Relaxed point defects in VGe4Mo7Si12 (P4/mmm)

Each is one defect in a periodic cell, named by the atoms that it adds and removes. Nearby atoms may have rearranged, and its site needn't be the most stable one. Unless it was free, the lattice is the bulk crystal's, which may come from another functional.

One interstitial H atom (Ge16HMo28Si48V4, net moment 1 μB), relaxed in r2SCAN with the lattice free:
97
Lattice="0 -6.4445 0 6.4484 6.4445 0 -16.1209 -16.1112 31.7083" pbc="T T T"
V 0.005 -3.23 0.003
V 0.005 0.003 0.003
V 3.229 -0.003 0.001
V 3.229 3.22 0.001
Ge 1.603 -1.613 1.315
Ge 1.616 1.609 1.304
Ge 4.843 1.609 1.304
Ge 4.856 4.831 1.315
Ge 0.005 -3.227 2.786
Ge 0.005 0 2.786
Ge 3.229 -0.003 2.785
Ge 3.229 3.221 2.785
Mo -1.607 -4.836 4.159
Mo -1.606 -1.613 4.158
Mo 1.616 -1.613 4.158
Mo 1.618 1.609 4.159
Si 0.005 -3.225 5.434
Si 0.005 -0.002 5.434
Si 3.229 -0.002 5.434
Si 3.229 3.22 5.434
Si -1.607 -4.836 6.753
Si -1.607 -1.613 6.753
Si 1.617 -1.613 6.753
Si 1.617 1.609 6.753
Mo -3.219 -6.447 8.051
Mo -3.219 -3.225 8.051
Mo 0.005 -3.225 8.051
Mo 0.005 -0.002 8.051
Si -1.607 -4.836 9.329
Si -1.607 -1.613 9.329
Si 1.617 -1.613 9.329
Si 1.617 1.609 9.329
Si -3.219 -6.447 10.664
Si -3.219 -3.225 10.664
Si 0.005 -3.225 10.664
Si 0.005 -0.002 10.664
Mo -4.831 -8.058 11.951
Mo -4.831 -4.836 11.951
Mo -1.607 -4.836 11.951
Mo -1.607 -1.613 11.951
Si -6.443 -9.669 13.232
Si -6.443 -6.447 13.232
Si -3.219 -6.447 13.232
Si -3.219 -3.225 13.232
Si -4.831 -8.058 14.567
Si -4.831 -4.836 14.567
Si -1.607 -4.836 14.567
Si -1.607 -1.613 14.567
Mo -6.443 -9.669 15.851
Mo -6.443 -6.447 15.851
Mo -3.219 -6.447 15.851
Mo -3.219 -3.225 15.851
Si -8.055 -11.28 17.134
Si -8.055 -8.058 17.134
Si -4.831 -8.058 17.134
Si -4.831 -4.836 17.134
Si -6.443 -9.669 18.469
Si -6.443 -6.447 18.469
Si -3.219 -6.447 18.468
Si -3.219 -3.225 18.468
Mo -8.055 -11.28 19.751
Mo -8.055 -8.058 19.751
Mo -4.831 -8.058 19.751
Mo -4.831 -4.836 19.751
Si -9.667 -12.892 21.036
Si -9.667 -9.669 21.036
Si -6.443 -9.669 21.036
Si -6.443 -6.447 21.036
Si -11.28 -14.502 22.371
Si -11.279 -11.28 22.371
Si -8.055 -11.28 22.371
Si -8.055 -8.058 22.371
Mo -9.667 -12.891 23.651
Mo -9.667 -9.669 23.651
Mo -6.443 -9.67 23.651
Mo -6.443 -6.446 23.651
Si -11.281 -14.502 24.945
Si -11.281 -11.28 24.945
Si -8.054 -11.28 24.945
Si -8.053 -8.058 24.945
Si -12.891 -16.121 26.267
Si -12.891 -12.884 26.267
Si -9.667 -12.886 26.259
Si -9.667 -9.674 26.259
Mo -11.285 -14.502 27.537
Mo -11.276 -11.28 27.55
Mo -8.058 -11.28 27.55
Mo -8.05 -8.058 27.537
Ge -12.891 -16.1 28.919
Ge -9.667 -16.07 28.888
Ge -12.891 -12.905 28.919
Ge -9.667 -12.935 28.888
Ge -14.64 -17.725 30.367
Ge -14.504 -14.502 30.423
Ge -11.279 -14.502 30.423
Ge -11.143 -11.28 30.367
H -12.891 -17.725 30.967
